Relaxed surfaces of Zr2Sc4SiS5 (C2/m)

Miller indices refer to the conventional cell with roughly a = 6.5 Å, b = 11.2 Å, c = 6.5 Å, beta = 109.6°. A slab's termination, or an adsorbate's site, needn't be the most stable one. Unless it was free, the lattice is the bulk crystal's, which may come from another functional.

A (131) slab (20 S, 16 Sc, 4 Si and 8 Zr atoms), relaxed in r2SCAN with the first 24 atoms held:
48
Lattice="8.3098 0 0 3.2645 10.0211 0 0 0 23.1656" pbc="T T F"
Zr 2.77 4.724 10.134
S 7.069 0.404 10.239
Sc 7.875 2.952 10.221
S 7.076 8.737 10.18
Sc 4.529 1.214 10.311
S 2.047 2.083 10.266
S 5.335 3.762 10.293
Sc 6.146 6.307 10.27
Si 3.679 7.093 10.266
Sc 9.523 7.879 10.262
S 8.592 5.45 10.352
Zr 4.589 9.463 10.399
S 7.906 2.881 12.814
Zr 6.864 8.89 12.767
Sc 6.975 0.452 12.904
Si 4.509 1.238 12.9
Sc 2.043 2.024 12.895
S 2.853 4.57 12.872
Sc 8.623 5.38 12.945
S 6.141 6.249 12.9
Sc 3.66 7.117 12.854
S 9.429 7.927 12.927
Zr 5.419 3.607 13.032
S 4.377 9.616 12.985
Si 7.895 2.928 7.379
S 2.975 4.577 7.432
S 9.506 7.937 7.465
S 4.557 1.232 7.563
S 6.228 6.279 7.562
S 4.566 9.576 7.557
Zr 7.122 0.507 7.795
Sc 2.041 2.127 7.788
Sc 5.426 3.714 7.802
Sc 3.688 7.07 7.771
Sc 7.043 8.775 7.776
Zr 8.8 5.313 7.869
Zr 7.698 3.019 15.296
Sc 4.501 1.262 15.394
Sc 2.762 4.618 15.364
Sc 6.147 6.205 15.378
Zr 9.376 7.824 15.37
Sc 4.41 9.577 15.39
S 1.96 2.053 15.603
S 3.631 7.1 15.603
S 6.887 8.776 15.609
S 6.993 0.394 15.701
S 5.213 3.754 15.733
Si 8.603 5.403 15.787

A (10-1) slab (20 S, 16 Sc, 4 Si and 8 Zr atoms), relaxed in r2SCAN:
48
Lattice="7.4055 0 0 0 11.2398 0 0 0 23.1009" pbc="T T F"
Si 0.013 5.62 7.349
S 3.704 1.968 7.447
S 3.704 9.272 7.447
S 3.697 5.62 7.516
S 7.396 1.807 7.551
S 7.396 9.433 7.551
Zr 2.04 0 7.811
Sc 1.839 3.765 7.786
Sc 5.571 3.771 7.776
Sc 1.839 7.475 7.786
Sc 5.571 7.469 7.776
Zr 5.335 0 7.864
Sc 3.748 1.826 10.128
Zr 7.243 5.62 10.12
Sc 3.748 9.414 10.128
Sc 0.021 1.831 10.23
Zr 3.951 5.62 10.222
Sc 0.021 9.409 10.23
Si 1.871 0 10.297
S 5.592 3.624 10.264
S 1.884 3.781 10.276
S 1.884 7.459 10.276
S 5.592 7.615 10.264
S 5.585 0 10.359
S 0.056 5.62 12.742
S 3.756 1.839 12.825
S 0.049 1.995 12.837
Si 3.77 5.62 12.804
S 0.049 9.244 12.837
S 3.756 9.401 12.825
Zr 1.69 0 12.879
Sc 5.62 3.789 12.871
Sc 5.62 7.451 12.871
Zr 5.803 0 12.981
Sc 1.893 3.794 12.973
Sc 1.893 7.446 12.973
Zr 0.306 5.62 15.237
Sc 0.07 1.849 15.324
Sc 3.802 1.855 15.315
Zr 3.601 5.62 15.29
Sc 0.07 9.391 15.324
Sc 3.802 9.384 15.315
S 1.944 0 15.585
S 5.65 3.813 15.55
S 5.65 7.427 15.55
S 1.937 3.652 15.654
S 1.937 7.588 15.654
Si 5.628 0 15.752
